Relaxed crystal structures

LiPN2 (I-42d), relaxed in r2SCANh:
{"group": "I-42d", "cell": {"a": 4.517, "c": 7.233}, "sites": [["Li", "4a", 0, 0, 0], ["P", "4b", 0, 0, 0.5], ["N", "8d", 0.3318, 0.25, 0.125]]}
